Relaxed structures: LaLuO3/LaInO3 on LaInO3(001)

Each layer is strained to the substrate's lattice, and an alloy is one ordered cell. In a superlattice, the layers' middles were held while the interfaces relaxed.

Bulk LaLuO3, strained in its (001) plane, started from a⁻a⁻c⁻ tilts (LaLuO3), relaxed in r2SCAN:
{"group": "Imma", "cell": {"a": 5.839, "b": 8.547, "c": 5.839}, "sites": [["La", "4e", 0, 0.25, 0.5251], ["Lu", "4a", 0, 0, 0], ["O", "4e", 0, 0.25, 0.1267], ["O", "8g", 0.25, 0.0754, 0.75]]}

A superlattice of the two layers (11 In, 24 La, 13 Lu and 72 O atoms), relaxed in r2SCAN:
120
Lattice="5.839 0 0 0 5.839 0 0 0 50.2236" pbc="T T T"
O 4.089 1.135 0.5
O 4.704 4.063 0.474
O 0.675 0.25 2.055
La 5.78 2.635 2.066
O 2.274 3.169 2.063
La 3.003 5.571 2.084
O 4.094 1.168 3.64
O 4.682 4.084 3.63
In 2.923 2.923 4.128
In 0.011 5.837 4.123
O 1.169 1.755 4.62
O 1.764 4.678 4.627
La 2.852 0.277 6.195
O 3.58 2.669 6.192
La 0.076 3.195 6.19
O 5.185 5.585 6.189
O 1.163 1.755 7.761
O 1.756 4.675 7.761
In 0 0 8.254
In 2.92 2.92 8.254
O 4.083 1.164 8.748
O 4.676 4.084 8.748
O 0.657 0.254 10.318
La 5.765 2.645 10.318
O 2.262 3.173 10.318
La 2.993 5.564 10.318
O 4.083 1.164 11.888
O 4.676 4.084 11.888
In 0 0 12.382
In 2.92 2.92 12.382
O 1.163 1.755 12.875
O 1.756 4.675 12.875
La 2.846 0.275 14.445
O 3.577 2.666 14.445
La 0.074 3.194 14.445
O 5.182 5.585 14.445
O 1.161 1.754 16.018
O 1.759 4.673 16.018
In 2.921 2.915 16.509
In 5.838 5.835 16.509
O 4.079 1.156 16.998
O 4.68 4.075 16.998
O 0.653 0.245 18.574
La 5.771 2.637 18.567
O 2.266 3.165 18.574
La 2.988 5.556 18.567
O 4.08 1.154 20.138
O 4.677 4.074 20.137
In 2.93 2.911 20.641
In 5.829 5.831 20.641
O 1.17 1.741 21.123
O 1.748 4.659 21.124
La 2.842 0.268 22.677
O 3.587 2.664 22.714
La 0.078 3.188 22.677
O 5.171 5.582 22.714
O 1.141 1.79 24.264
O 1.778 4.709 24.262
Lu 0.011 0.012 24.823
Lu 2.909 2.931 24.823
O 4.076 1.165 25.363
O 4.681 4.085 25.364
O 0.693 0.277 26.935
La 5.749 2.67 26.929
O 2.226 3.197 26.935
La 3.01 5.589 26.93
O 4.078 1.163 28.496
O 4.681 4.082 28.496
Lu 0.002 0.007 29.051
Lu 2.918 2.926 29.051
O 1.157 1.772 29.605
O 1.763 4.691 29.605
La 2.836 0.263 31.17
O 3.607 2.656 31.168
La 0.084 3.183 31.17
O 5.151 5.575 31.168
O 1.153 1.769 32.737
O 1.767 4.689 32.737
Lu 0 0 33.286
Lu 2.92 2.92 33.286
O 4.072 1.15 33.835
O 4.686 4.07 33.835
O 0.686 0.267 35.403
La 5.756 2.66 35.403
O 2.233 3.186 35.403
La 3.002 5.579 35.403
O 4.072 1.15 36.971
O 4.686 4.07 36.971
Lu 0 0 37.52
Lu 2.92 2.92 37.52
O 1.153 1.769 38.069
O 1.767 4.689 38.069
La 2.837 0.26 39.637
O 3.606 2.653 39.637
La 0.083 3.179 39.637
O 5.153 5.572 39.637
O 1.152 1.768 41.203
O 1.765 4.689 41.205
Lu 5.838 0.001 41.755
Lu 2.916 2.919 41.754
O 4.072 1.153 42.304
O 4.68 4.073 42.306
O 0.687 0.27 43.873
La 5.746 2.661 43.874
O 2.223 3.186 43.87
La 3.002 5.578 43.87
O 4.07 1.153 45.432
O 4.674 4.075 45.44
Lu 5.837 0.002 45.987
Lu 2.907 2.915 45.985
O 1.761 4.687 46.542
O 1.145 1.768 46.555
La 2.826 0.249 48.113
O 3.593 2.647 48.093
La 0.07 3.183 48.13
O 5.146 5.57 48.097
O 1.149 1.738 49.702
O 1.737 4.667 49.677
Lu 2.929 2.908 50.191
In 5.829 5.827 50.189
